Relaxed point defects in LiGe3SbTe5 (R3m)

Each is one defect in a periodic cell, named by the atoms that it adds and removes. Nearby atoms may have rearranged, and its site needn't be the most stable one. Unless it was free, the lattice is the bulk crystal's, which may come from another functional.

Ge in place of one Sb atom (Ge22Li7Sb6Te35, charge -3), loosely relaxed in r2SCAN+rVV10:
70
Lattice="-8.4429 -7.3117 0 2.1107 -10.9676 0 0 -2.4372 17.7205" pbc="T T T"
Te -6.298 -13.42 1.9
Te -2.067 -13.422 1.899
Te -4.18 -9.764 1.902
Te 0.036 -9.761 1.899
Te -6.302 -6.106 1.895
Te -2.075 -6.111 1.901
Te 0.036 -2.448 1.897
Ge -6.321 -15.886 3.43
Ge -4.186 -12.22 3.411
Ge 0.027 -12.222 3.421
Ge -6.324 -8.571 3.424
Ge -2.082 -8.558 3.426
Ge -4.206 -4.916 3.432
Ge 0.021 -4.915 3.436
Te -6.317 -18.272 5.423
Te -4.201 -14.623 5.425
Te -6.311 -10.96 5.419
Te -2.088 -10.97 5.425
Te -4.204 -7.306 5.417
Te 0.02 -7.29 5.414
Te -2.092 -3.656 5.423
Ge -4.219 -17.088 6.939
Ge -6.342 -13.444 6.94
Ge -2.11 -13.441 6.949
Ge -4.227 -9.798 6.947
Ge -2.117 -6.136 6.942
Ge 0.006 -2.48 6.949
Ge 0 -9.797 6.959
Te -6.325 -15.819 8.919
Te -2.104 -15.826 8.919
Te -4.212 -12.161 8.919
Te 0.003 -12.142 8.898
Te -6.332 -8.526 8.926
Te -2.109 -8.503 8.924
Te -0.003 -4.849 8.914
Ge -6.378 -18.305 10.452
Ge -4.272 -14.633 10.47
Ge -6.366 -10.986 10.486
Ge -2.142 -10.962 10.474
Ge -4.283 -7.312 10.495
Ge -0.053 -7.327 10.462
Ge -2.137 -3.673 10.452
Te -4.215 -9.709 12.349
Te -2.103 -6.024 12.341
Te 0.013 -2.389 12.345
Te -4.248 -16.991 12.384
Te -6.318 -13.427 12.391
Te -2.098 -13.352 12.357
Te 0.049 -9.673 12.382
Ge -6.374 -15.818 14.209
Sb -2.185 -15.79 14.177
Sb -4.275 -12.171 14.172
Sb -0.031 -12.106 14.171
Sb -6.365 -8.461 14.174
Sb -2.101 -8.477 14.159
Sb -0.019 -4.838 14.19
Te -6.325 -18.198 16.029
Te -4.262 -14.662 16.048
Te 0.034 -7.37 16.038
Te 0.027 -14.631 16.109
Te -6.342 -11.007 16.123
Te -2.1 -11.008 16.103
Te -4.211 -7.335 16.107
Li -4.218 -17.067 17.705
Li -2.188 -13.473 17.651
Li -6.357 -13.424 17.706
Li 2.094 -13.331 17.658
Li -4.235 -9.758 17.699
Li -0.023 -9.763 17.707
Li -2.046 -6.125 17.651

Ge in place of one Te atom (Ge22Li7Sb7Te34, charge +2), loosely relaxed in r2SCAN+rVV10:
70
Lattice="-8.4429 -7.3117 0 2.1107 -10.9676 0 0 -2.4372 17.7205" pbc="T T T"
Li 0.007 -7.337 0.021
Li -2.12 -3.65 0.008
Li -6.326 -10.94 0.052
Te -2.156 -13.382 1.918
Te -4.168 -9.77 1.893
Te 0.034 -9.716 1.91
Te -2.111 -6.077 1.935
Te -6.36 -6.028 1.908
Te -0.017 -2.418 1.918
Ge -6.505 -13.274 1.98
Ge -4.469 -12.195 3.148
Ge -6.425 -15.573 3.167
Ge -0.058 -4.763 3.324
Ge -0.08 -12.126 3.429
Ge -6.346 -8.467 3.438
Ge -4.268 -4.819 3.421
Ge -2.11 -8.511 3.458
Te -6.308 -18.284 5.374
Te -4.206 -14.623 5.425
Te -6.272 -10.99 5.391
Te -2.136 -10.995 5.41
Te 0.014 -7.384 5.447
Te -4.217 -7.324 5.411
Te -2.039 -3.702 5.367
Ge -4.267 -17.027 6.905
Ge -6.36 -13.425 6.879
Ge -2.2 -13.371 6.925
Ge -0.09 -9.78 6.919
Ge -4.296 -9.731 6.921
Ge -2.113 -6.107 6.888
Ge 0 -2.357 6.857
Te -6.289 -15.867 8.934
Te 0.075 -12.257 8.891
Te -4.183 -12.214 8.92
Te -6.299 -8.567 8.927
Te -2.066 -8.574 8.926
Te -4.182 -4.92 8.909
Te 0.035 -4.933 8.923
Ge -6.358 -18.317 10.41
Ge -4.231 -14.641 10.415
Ge -6.385 -10.996 10.43
Ge -2.133 -10.964 10.438
Ge -4.276 -7.304 10.437
Ge -0.021 -7.328 10.448
Ge -2.111 -3.704 10.398
Te -4.175 -17.091 12.403
Te -6.276 -13.439 12.41
Te -2.044 -13.428 12.391
Te -4.136 -9.773 12.4
Te 0.071 -9.776 12.399
Te -2.046 -6.1 12.394
Te 0.052 -2.463 12.404
Sb -6.349 -15.859 14.238
Sb -2.122 -15.857 14.211
Sb -4.211 -12.208 14.202
Sb -0.003 -12.207 14.202
Sb -6.323 -8.556 14.214
Sb -2.077 -8.55 14.203
Sb -0.003 -4.885 14.233
Te -6.277 -18.274 16.132
Te -4.201 -14.631 16.14
Te 0.023 -14.611 16.126
Te -6.285 -10.985 16.119
Te -2.079 -10.935 16.121
Te -4.166 -7.311 16.106
Te 0.054 -7.319 16.16
Li -4.175 -17.095 17.668
Li -2.141 -13.402 17.695
Li 2.091 -13.363 17.703
Li -4.237 -9.708 17.671

Ge in place of one Te atom (Ge22Li7Sb7Te34, charge +4), loosely relaxed in r2SCAN+rVV10:
70
Lattice="-8.4429 -7.3117 0 2.1107 -10.9676 0 0 -2.4372 17.7205" pbc="T T T"
Te -2.12 -13.428 1.839
Te -4.165 -9.768 1.85
Te 0.014 -9.788 1.842
Te -6.325 -6.178 1.862
Te -2.072 -6.104 1.865
Te 0.027 -2.489 1.857
Ge 0.02 -12.2 3.349
Ge -6.354 -16.24 3.386
Ge -3.86 -11.983 3.374
Ge -6.276 -8.592 3.387
Ge -2.05 -8.415 3.433
Ge -4.293 -4.875 3.403
Ge -0.242 -4.723 3.462
Ge -6.101 -13.465 3.824
Te -6.364 -18.268 5.348
Te -2.165 -11.022 5.333
Te -2.115 -3.698 5.328
Te -4.224 -7.342 5.376
Te -4.167 -14.649 5.452
Te -6.321 -11.022 5.47
Te 0.038 -7.31 5.461
Ge -4.209 -9.7 6.914
Ge -2.19 -6.068 6.899
Ge -0.099 -2.531 6.907
Ge -4.259 -17.103 6.963
Ge -2.204 -13.255 7.046
Ge 0.117 -9.616 7.019
Ge -6.349 -13.359 7.161
Te -6.344 -15.887 8.863
Te -4.212 -12.194 8.91
Te 0.01 -12.238 8.869
Te -2.113 -8.554 8.875
Te -6.328 -8.541 8.866
Te -4.218 -4.9 8.867
Te 0.007 -4.856 8.864
Ge -6.338 -18.325 10.42
Ge -4.286 -7.275 10.419
Ge -0.078 -7.333 10.415
Ge -4.199 -14.56 10.458
Ge -6.422 -10.915 10.454
Ge -2.116 -10.913 10.472
Ge -2.2 -3.62 10.461
Te -4.205 -17.064 12.309
Te -6.333 -13.416 12.308
Te -2.1 -13.416 12.303
Te -4.207 -9.761 12.329
Te 0.021 -9.756 12.296
Te -2.093 -6.113 12.32
Te 0.016 -2.433 12.325
Sb -4.299 -12.181 14.134
Sb -2.105 -8.545 14.112
Sb -0.027 -4.87 14.148
Sb -6.346 -15.832 14.165
Sb -2.133 -15.843 14.155
Sb -0.007 -12.171 14.187
Sb -6.342 -8.479 14.15
Te -4.256 -14.639 16.044
Te -0.007 -14.601 16.024
Te -2.141 -10.976 16.006
Te -6.336 -10.925 16.004
Te -4.164 -7.29 16.019
Te 0.047 -7.318 16.042
Te -6.344 -18.235 16.065
Li -4.082 -17.147 17.604
Li -2.147 -13.415 17.635
Li -6.314 -13.23 17.63
Li -0.183 -9.79 17.618
Li 2.047 -13.376 17.682
Li -4.214 -9.675 17.656
Li -2.029 -6.069 17.666

Ge in place of one Te atom (Ge22Li7Sb7Te34, charge -2), loosely relaxed in r2SCAN+rVV10:
70
Lattice="-8.4429 -7.3117 0 2.1107 -10.9676 0 0 -2.4372 17.7205" pbc="T T T"
Li -6.329 -10.957 -0.001
Te -6.304 -13.426 1.897
Te -2.09 -13.426 1.888
Te -4.181 -9.78 1.904
Te 0.036 -9.767 1.893
Te -6.3 -6.117 1.895
Te -2.075 -6.102 1.901
Te 0.035 -2.462 1.898
Ge -6.325 -15.848 3.417
Ge -4.198 -12.217 3.423
Ge 0.02 -12.18 3.404
Ge -6.302 -8.541 3.406
Ge -2.074 -8.543 3.407
Ge -4.202 -4.874 3.403
Ge 0.015 -4.873 3.43
Te -6.325 -18.304 5.419
Te -4.217 -14.646 5.433
Te -6.323 -10.98 5.422
Te -2.098 -10.982 5.42
Te -4.219 -7.329 5.433
Te 0.006 -7.323 5.426
Te -2.109 -3.671 5.42
Ge -6.345 -13.431 6.927
Ge -2.145 -13.444 6.937
Ge -4.219 -9.76 6.941
Ge -0.015 -9.777 6.927
Ge -0.011 -2.455 6.921
Ge -4.232 -17.137 6.974
Ge -2.158 -6.095 6.954
Te -6.326 -15.828 8.931
Te -2.121 -15.827 8.925
Te -4.228 -12.188 8.943
Te 0.006 -12.179 8.924
Te -6.326 -8.549 8.931
Te -2.085 -8.522 8.935
Te 0.014 -4.884 8.945
Ge -4.273 -7.339 10.409
Ge -6.353 -18.313 10.453
Ge -2.164 -10.95 10.451
Ge 0.052 -7.275 10.523
Ge -2.181 -3.698 10.465
Ge -4.399 -14.566 10.574
Ge -6.391 -11.188 10.604
Ge -6.328 -13.405 12.305
Te -4.186 -17.024 12.372
Te -2.092 -13.4 12.386
Te -4.198 -9.722 12.382
Te 0.007 -9.737 12.374
Te -2.081 -6.075 12.366
Te 0.029 -2.389 12.378
Sb -6.35 -15.652 13.952
Sb -4.443 -12.299 13.957
Sb 0.144 -4.999 13.958
Sb -2.119 -8.591 14.249
Sb -2.103 -15.813 14.264
Sb -0.026 -12.188 14.319
Sb -6.391 -8.526 14.264
Te -6.315 -18.274 16.115
Te -4.23 -14.576 16.07
Te -0.031 -14.568 16.127
Te -6.305 -10.919 16.094
Te -4.191 -7.26 16.143
Te 0.045 -7.222 16.065
Te -2.027 -10.856 16.166
Li -6.298 -20.662 17.641
Li -2.106 -13.427 17.642
Li -4.251 -17.018 17.698
Li -4.244 -9.786 17.712
Li 0.003 -9.69 17.668
Li -2.045 -6.088 17.706

Ge in place of one Te atom (Ge22Li7Sb7Te34, charge +1, atomic moments summing to 0.6 μB), relaxed in r2SCAN+rVV10:
70
Lattice="-8.4429 -7.3117 0 2.1107 -10.9676 0 0 -2.4372 17.7205" pbc="T T T"
Li -4.212 -14.628 0.014
Li -0.002 -7.323 0.027
Li -2.121 -3.639 0.014
Li -6.325 -10.941 0.055
Ge -6.364 -13.371 1.803
Te -2.118 -13.384 1.909
Te -4.177 -9.774 1.9
Te 0.045 -9.741 1.905
Te -6.319 -6.08 1.913
Te -2.087 -6.091 1.913
Te 0.002 -2.464 1.905
Ge -6.342 -15.597 3.089
Ge -4.433 -12.259 3.095
Ge 0.173 -4.914 3.181
Ge -0.013 -12.16 3.432
Ge -6.331 -8.505 3.441
Ge -2.086 -8.516 3.442
Ge -4.214 -4.827 3.43
Te -6.332 -18.28 5.378
Te -4.211 -14.633 5.398
Te -6.321 -10.993 5.395
Te -2.126 -11 5.391
Te -4.223 -7.327 5.407
Te -0.003 -7.348 5.427
Te -2.076 -3.694 5.383
Ge -4.265 -17.027 6.872
Ge -6.361 -13.419 6.888
Ge -2.126 -13.423 6.874
Ge -4.277 -9.772 6.892
Ge -0.086 -9.769 6.885
Ge -2.105 -6.103 6.877
Ge -0.026 -2.398 6.854
Te -6.313 -15.86 8.94
Te -4.21 -12.201 8.928
Te 0.017 -12.219 8.921
Te -6.319 -8.557 8.931
Te -2.097 -8.548 8.932
Te -4.222 -4.897 8.924
Te 0.009 -4.908 8.925
Ge -6.365 -18.314 10.418
Ge -4.245 -14.637 10.422
Ge -6.369 -10.986 10.431
Ge -2.146 -10.972 10.422
Ge -4.275 -7.319 10.435
Ge -0.027 -7.323 10.442
Ge -2.143 -3.685 10.408
Te -4.193 -17.068 12.424
Te -6.311 -13.411 12.435
Te -2.081 -13.401 12.425
Te 0.036 -9.754 12.429
Te -4.17 -9.744 12.425
Te -2.07 -6.077 12.42
Te 0.03 -2.438 12.423
Sb -6.35 -15.848 14.25
Sb -2.131 -15.85 14.241
Sb -4.234 -12.202 14.229
Sb -0.009 -12.194 14.235
Sb -6.335 -8.548 14.235
Sb -2.101 -8.527 14.227
Sb -0.006 -4.873 14.255
Te -6.308 -18.25 16.147
Te 0.003 -14.593 16.146
Te -2.098 -10.921 16.13
Te -4.203 -7.282 16.133
Te -4.216 -14.602 16.152
Te -6.311 -10.949 16.154
Te 0.036 -7.293 16.165
Li -6.334 -20.684 17.711
Li -2.131 -13.378 17.714
Li -4.22 -9.718 17.698

Sb in place of one Li atom (Ge21Li6Sb8Te35, charge +2), relaxed in r2SCAN+rVV10:
70
Lattice="-8.4429 -7.3117 0 2.1107 -10.9676 0 0 -2.4372 17.7205" pbc="T T T"
Li -4.182 -14.601 0.037
Li -6.319 -10.998 0.029
Li -2.159 -10.929 0.029
Li -4.192 -7.299 0.047
Li -0.02 -7.274 0.039
Li -2.133 -3.658 0.044
Te -6.303 -13.432 1.905
Te -2.074 -13.411 1.911
Te -4.21 -9.767 1.915
Te -0.037 -9.743 1.927
Te -6.251 -6.085 1.931
Te -2.089 -6.116 1.918
Te 0.03 -2.505 1.937
Ge -6.321 -15.836 3.397
Ge -4.207 -12.179 3.404
Ge 0.016 -12.185 3.414
Ge -6.32 -8.542 3.412
Ge 0.028 -4.998 3.428
Ge -4.156 -4.797 3.432
Ge -2.213 -8.485 3.466
Te -6.334 -18.298 5.416
Te -4.23 -14.645 5.401
Te -6.326 -10.978 5.42
Te -2.11 -10.997 5.407
Te -4.215 -7.33 5.419
Te 0.014 -7.319 5.405
Te -2.121 -3.67 5.409
Ge -4.26 -17.041 6.884
Ge -6.356 -13.415 6.893
Ge -2.151 -13.43 6.868
Ge -4.246 -9.773 6.899
Ge -0.019 -9.8 6.86
Ge -2.124 -6.095 6.889
Ge -0.013 -2.454 6.878
Te -6.326 -15.854 8.92
Te -4.222 -12.186 8.909
Te -0.018 -12.184 8.909
Te -6.331 -8.544 8.897
Te -2.108 -8.528 8.928
Te -4.207 -4.89 8.916
Te 0.008 -4.876 8.901
Ge -6.415 -18.321 10.39
Ge -4.258 -14.636 10.388
Ge -2.161 -10.968 10.4
Ge -6.376 -10.935 10.384
Ge -4.247 -7.342 10.394
Ge -0.042 -7.324 10.408
Ge -2.129 -3.673 10.402
Te -4.207 -17.041 12.403
Te -6.312 -13.394 12.393
Te -2.059 -13.402 12.377
Te -4.206 -9.734 12.401
Te 0.023 -9.726 12.383
Te -2.085 -6.075 12.394
Te 0.033 -2.427 12.373
Sb -2.191 -15.914 14.159
Sb -6.381 -15.743 14.175
Sb -4.142 -12.214 14.172
Sb -0.003 -12.151 14.169
Sb -6.332 -8.546 14.184
Sb -2.134 -8.533 14.234
Sb -0.032 -4.889 14.185
Te -4.213 -14.585 16.096
Te -0.032 -14.593 16.145
Te -6.256 -10.947 16.133
Te -2.1 -10.93 16.085
Te -4.209 -7.27 16.087
Te 0.001 -7.261 16.093
Te -6.327 -18.21 16.15
Sb 2.1 -13.395 17.718

Sb in place of one Te atom (Ge21Li7Sb8Te34, charge +1), loosely relaxed in r2SCAN+rVV10:
70
Lattice="-8.4429 -7.3117 0 2.1107 -10.9676 0 0 -2.4372 17.7205" pbc="T T T"
Sb -6.277 -13.433 1.77
Te -2.07 -13.418 1.882
Te -4.174 -9.783 1.906
Te 0.042 -9.778 1.886
Te -6.277 -6.149 1.881
Te -2.07 -6.123 1.901
Te 0.024 -2.503 1.898
Ge -6.268 -15.789 3.218
Ge -4.252 -12.26 3.254
Ge 0.164 -4.975 3.278
Ge 0.035 -12.218 3.386
Ge -6.301 -8.571 3.415
Ge -2.062 -8.559 3.412
Ge -4.176 -4.895 3.401
Te -6.342 -18.279 5.396
Te -4.226 -14.647 5.41
Te -6.349 -10.982 5.425
Te -2.119 -10.992 5.408
Te -4.224 -7.321 5.408
Te 0.001 -7.317 5.426
Te -2.118 -3.669 5.414
Ge -4.264 -17.065 6.886
Ge -6.355 -13.434 6.911
Ge -2.134 -13.446 6.892
Ge -4.257 -9.789 6.894
Ge -0.057 -9.773 6.878
Ge -2.119 -6.112 6.887
Ge -0.042 -2.436 6.878
Te -6.335 -15.84 8.935
Te -2.125 -15.833 8.93
Te -4.227 -12.178 8.934
Te -0.004 -12.181 8.93
Te -6.336 -8.53 8.934
Te -2.116 -8.523 8.936
Te -0.011 -4.87 8.932
Ge -6.369 -18.308 10.429
Ge -4.258 -14.632 10.428
Ge -6.37 -10.977 10.436
Ge -2.151 -10.976 10.427
Ge -4.269 -7.326 10.434
Ge -0.043 -7.32 10.433
Ge -2.156 -3.671 10.413
Te -4.206 -17.024 12.425
Te -6.335 -13.367 12.421
Te -2.104 -13.355 12.437
Te -4.21 -9.708 12.42
Te 0.008 -9.713 12.427
Te -2.099 -6.048 12.43
Te 0.014 -2.4 12.425
Sb -6.355 -15.833 14.231
Sb -2.14 -15.827 14.236
Sb -4.255 -12.188 14.217
Sb -0.016 -12.177 14.233
Sb -6.359 -8.514 14.22
Sb -2.123 -8.521 14.21
Sb -0.022 -4.867 14.239
Te -6.333 -18.209 16.144
Te -0.001 -14.561 16.144
Te -4.231 -14.55 16.146
Te -6.332 -10.891 16.146
Te -2.118 -10.909 16.123
Te 0.011 -7.255 16.137
Te -4.214 -7.247 16.137
Li -6.329 -20.698 17.705
Li -4.177 -17.085 17.683
Li -2.118 -13.402 17.708
Li -6.33 -13.316 17.685
Li -0.051 -9.765 17.685
Li -4.197 -9.743 17.697
Li -2.101 -6.097 17.717

Sb in place of one Te atom (Ge21Li7Sb8Te34, charge -1), loosely relaxed in r2SCAN+rVV10:
70
Lattice="-8.4429 -7.3117 0 2.1107 -10.9676 0 0 -2.4372 17.7205" pbc="T T T"
Li -4.23 -14.601 0.001
Li -6.325 -10.953 0.012
Li -4.228 -7.327 0.004
Li -2.079 -3.648 0.002
Te -6.303 -13.421 1.891
Te -2.091 -13.421 1.888
Te -4.187 -9.769 1.893
Te 0.033 -9.76 1.892
Te -6.3 -6.11 1.889
Te -2.083 -6.1 1.89
Te 0.03 -2.456 1.889
Ge -6.314 -15.85 3.4
Ge -4.202 -12.209 3.407
Ge 0.016 -12.184 3.389
Ge -6.306 -8.537 3.391
Ge -2.083 -8.537 3.396
Ge -4.2 -4.876 3.395
Ge 0.014 -4.877 3.405
Te -6.324 -18.295 5.405
Te -4.214 -14.637 5.412
Te -6.331 -10.976 5.407
Te -2.103 -10.976 5.402
Te -4.221 -7.322 5.41
Te 0.007 -7.32 5.408
Te -2.111 -3.668 5.402
Ge -4.238 -17.116 6.932
Ge -6.343 -13.429 6.901
Ge -2.136 -13.434 6.901
Ge -4.23 -9.768 6.903
Ge -0.013 -9.779 6.902
Ge -2.137 -6.108 6.905
Ge -0.022 -2.459 6.898
Te -6.33 -15.828 8.918
Te -2.098 -15.826 8.909
Te -4.221 -12.177 8.923
Te 0.006 -12.173 8.917
Te -6.327 -8.515 8.906
Te -2.108 -8.523 8.91
Te 0.007 -4.872 8.923
Ge -6.365 -18.302 10.438
Ge -2.158 -10.969 10.435
Ge -4.271 -7.326 10.415
Ge -0.028 -7.319 10.449
Ge -2.159 -3.68 10.449
Ge -4.29 -14.621 10.46
Ge -6.386 -11.046 10.485
Sb -6.313 -13.386 12.325
Te -4.185 -17.02 12.375
Te -2.08 -13.381 12.391
Te -4.188 -9.709 12.38
Te 0.016 -9.725 12.383
Te -2.081 -6.058 12.375
Te 0.024 -2.383 12.38
Sb -6.347 -15.769 14.099
Sb -4.328 -12.235 14.093
Sb 0.05 -4.919 14.092
Sb -2.111 -15.824 14.241
Sb -2.12 -8.563 14.238
Sb -6.372 -8.523 14.237
Sb -0.023 -12.185 14.288
Te -6.3 -18.272 16.134
Te -4.221 -14.564 16.088
Te -0.041 -14.546 16.143
Te -6.306 -10.907 16.098
Te -4.198 -7.25 16.123
Te 0.037 -7.222 16.085
Te -2.023 -10.851 16.166
Li -6.317 -20.698 17.7
Li -2.116 -13.4 17.701
Li 0.021 -9.71 17.71

Te in place of one Li atom (Ge21Li6Sb7Te36, charge +1), loosely relaxed in r2SCAN+rVV10:
70
Lattice="-8.4429 -7.3117 0 2.1107 -10.9676 0 0 -2.4372 17.7205" pbc="T T T"
Li -4.184 -14.632 0.045
Li -6.336 -10.987 0.038
Te -6.333 -18.278 0.072
Li -2.152 -10.942 0.055
Li -4.2 -7.296 0.054
Li -0.042 -7.287 0.061
Li -2.119 -3.665 0.064
Te -6.285 -13.419 1.918
Te -2.07 -13.411 1.919
Te -4.205 -9.751 1.928
Te 0.014 -9.737 1.93
Te -2.078 -6.11 1.943
Te 0.044 -2.464 1.933
Te -6.107 -6.003 2.03
Ge -6.224 -15.815 3.438
Ge -4.19 -12.164 3.423
Ge 0.014 -12.187 3.424
Ge 0.05 -5.003 3.443
Ge -6.273 -8.483 3.45
Ge -2.21 -8.463 3.487
Ge -4.156 -4.796 3.515
Te -6.324 -18.282 5.427
Te -4.189 -14.627 5.439
Te -6.328 -10.97 5.429
Te -2.087 -10.985 5.42
Te -4.195 -7.328 5.432
Te 0.031 -7.295 5.395
Te -2.064 -3.637 5.458
Ge -4.273 -17.021 6.909
Ge -6.327 -13.394 6.912
Ge -2.061 -13.38 6.939
Ge -4.235 -9.771 6.92
Ge 0 -9.786 6.882
Ge -2.084 -6.073 6.918
Ge -0.003 -2.449 6.933
Te -6.341 -15.85 8.908
Te -4.234 -12.198 8.912
Te -0.03 -12.183 8.91
Te -6.317 -8.558 8.906
Te -2.128 -8.533 8.917
Te -4.219 -4.897 8.91
Te 0.002 -4.88 8.905
Ge -4.268 -14.646 10.402
Ge -2.142 -10.983 10.404
Ge -6.373 -10.935 10.395
Ge -4.26 -7.331 10.423
Ge -0.067 -7.334 10.431
Ge -2.153 -3.667 10.393
Ge -6.325 -18.251 10.482
Te -4.311 -17.11 12.28
Te -0.018 -9.741 12.347
Te -6.33 -13.421 12.386
Te -2.1 -13.414 12.365
Te -4.222 -9.746 12.392
Te -2.127 -6.082 12.378
Te -0.004 -2.457 12.369
Sb -6.378 -15.812 14.126
Sb -6.365 -8.524 14.139
Sb -4.176 -12.22 14.178
Sb -0.032 -12.191 14.18
Sb -2.146 -8.527 14.221
Sb -0.065 -4.905 14.211
Sb -2.171 -15.886 14.252
Te -0.205 -14.696 15.959
Te -4.241 -14.597 16.091
Te -6.294 -10.954 16.139
Te -2.111 -10.94 16.089
Te -4.212 -7.279 16.103
Te 0.007 -7.286 16.081
Te -6.35 -18.242 16.152

Te in place of one Li atom (Ge21Li6Sb7Te36, charge -1), relaxed in r2SCAN+rVV10:
70
Lattice="-8.4429 -7.3117 0 2.1107 -10.9676 0 0 -2.4372 17.7205" pbc="T T T"
Li -4.225 -14.62 0.042
Li -6.329 -10.957 0.039
Li -2.128 -10.944 0.039
Li -0.034 -7.295 0.046
Li -2.098 -3.673 0.049
Te 2.094 -10.922 0.056
Li -4.2 -7.312 0.061
Te -6.3 -13.429 1.918
Te -2.076 -13.43 1.912
Te -4.203 -9.771 1.909
Te 0.048 -9.787 1.922
Te -2.082 -6.113 1.937
Te -6.145 -6.035 1.992
Te 0.022 -2.617 1.973
Ge -6.216 -15.818 3.447
Ge 0.033 -12.258 3.417
Ge -4.194 -12.213 3.43
Ge -6.31 -8.541 3.419
Ge -2.176 -8.488 3.473
Ge 0.017 -4.926 3.481
Ge -4.175 -4.84 3.495
Te -6.32 -18.306 5.424
Te -4.192 -14.636 5.424
Te -6.328 -10.984 5.417
Te -2.089 -10.993 5.41
Te 0.015 -7.367 5.416
Te -4.199 -7.338 5.403
Te -2.069 -3.673 5.453
Ge -4.262 -17.105 6.926
Ge -6.322 -13.431 6.888
Ge -4.215 -9.783 6.901
Ge -0.017 -9.776 6.894
Ge -2.098 -6.115 6.916
Ge -0.004 -2.459 6.936
Ge -2.06 -13.405 6.962
Te -6.347 -15.821 8.894
Te -2.111 -15.824 8.887
Te -4.232 -12.181 8.885
Te -0.023 -12.199 8.893
Te -6.321 -8.507 8.872
Te -2.126 -8.54 8.901
Te -0.003 -4.896 8.911
Ge -4.267 -14.621 10.398
Ge -6.363 -11 10.444
Ge -2.135 -10.992 10.402
Ge -4.292 -7.331 10.425
Ge -0.072 -7.333 10.411
Ge -2.156 -3.659 10.382
Ge -6.282 -18.232 10.462
Te -4.303 -17.074 12.244
Te -6.321 -13.267 12.276
Te -4.22 -9.69 12.328
Te -0.024 -2.404 12.34
Te -2.11 -13.402 12.364
Te -0.004 -9.755 12.376
Te -2.132 -6.082 12.361
Sb -4.242 -12.188 14.104
Sb -6.377 -8.482 14.122
Sb -6.346 -15.826 14.206
Sb -0.046 -12.169 14.181
Sb -2.13 -8.528 14.2
Sb -0.045 -4.878 14.163
Sb -2.148 -15.876 14.276
Te -6.327 -18.071 15.997
Te -0.155 -14.711 16.016
Te -4.239 -14.574 16.086
Te -6.335 -10.913 16.115
Te -2.106 -10.917 16.105
Te -4.231 -7.284 16.099
Te 0.02 -7.267 16.056

Te in place of one Ge atom (Ge20Li7Sb7Te36, charge +2), loosely relaxed in r2SCAN+rVV10:
70
Lattice="-8.4429 -7.3117 0 2.1107 -10.9676 0 0 -2.4372 17.7205" pbc="T T T"
Li -4.212 -14.581 0.007
Li -6.351 -10.96 0.012
Li -2.094 -10.96 0.007
Li 2.107 -10.95 0.013
Li -4.217 -7.29 0.004
Li 0.016 -7.314 0.018
Li -2.107 -3.635 0.004
Te -6.297 -13.43 1.891
Te -2.083 -13.429 1.905
Te -4.189 -9.758 1.883
Te 0.02 -9.769 1.899
Te -6.318 -6.106 1.917
Te -2.082 -6.107 1.885
Te 0.033 -2.46 1.901
Ge -6.336 -15.839 3.402
Ge -4.192 -12.187 3.387
Ge 0.026 -12.183 3.412
Ge -6.315 -8.513 3.377
Ge -2.107 -8.541 3.359
Ge -4.166 -4.87 3.386
Ge 0.029 -4.876 3.386
Te -4.112 -14.705 5.346
Te -6.333 -18.297 5.414
Te -2.1 -10.98 5.413
Te -6.328 -10.87 5.361
Te -0.116 -7.39 5.355
Te -4.226 -7.32 5.419
Te -2.114 -3.672 5.409
Ge -4.242 -17.132 6.926
Te -6.357 -13.433 6.919
Ge -2.095 -13.404 6.916
Ge -0.025 -9.815 6.926
Ge -4.181 -9.73 6.931
Ge -2.181 -6.062 6.935
Ge -0.047 -2.423 6.923
Te -6.324 -15.857 8.95
Te -2.116 -15.832 8.931
Te -4.194 -12.165 8.94
Te 0.001 -12.181 8.932
Te -6.333 -8.522 8.922
Te -2.112 -8.525 8.932
Te -0.028 -4.853 8.946
Ge -4.265 -7.314 10.445
Ge -6.36 -18.365 10.468
Ge -4.263 -14.613 10.464
Ge -6.37 -10.967 10.454
Ge -2.115 -10.906 10.483
Ge -0.037 -7.314 10.462
Ge -2.224 -3.641 10.489
Te -4.198 -17.03 12.393
Te -6.311 -13.372 12.387
Te -2.09 -13.383 12.387
Te -4.196 -9.725 12.388
Te 0.015 -9.724 12.387
Te -2.078 -6.068 12.384
Te 0.027 -2.409 12.366
Sb -6.334 -15.834 14.209
Sb -2.126 -15.837 14.208
Sb -4.258 -12.164 14.22
Sb -0.011 -12.182 14.208
Sb -6.352 -8.524 14.21
Sb -2.133 -8.534 14.203
Sb -0.023 -4.887 14.221
Te -6.318 -18.223 16.094
Te -4.203 -14.57 16.096
Te 0.016 -14.562 16.106
Te -6.307 -10.913 16.11
Te -2.081 -10.92 16.098
Te -4.22 -7.267 16.094
Te 0.009 -7.259 16.103
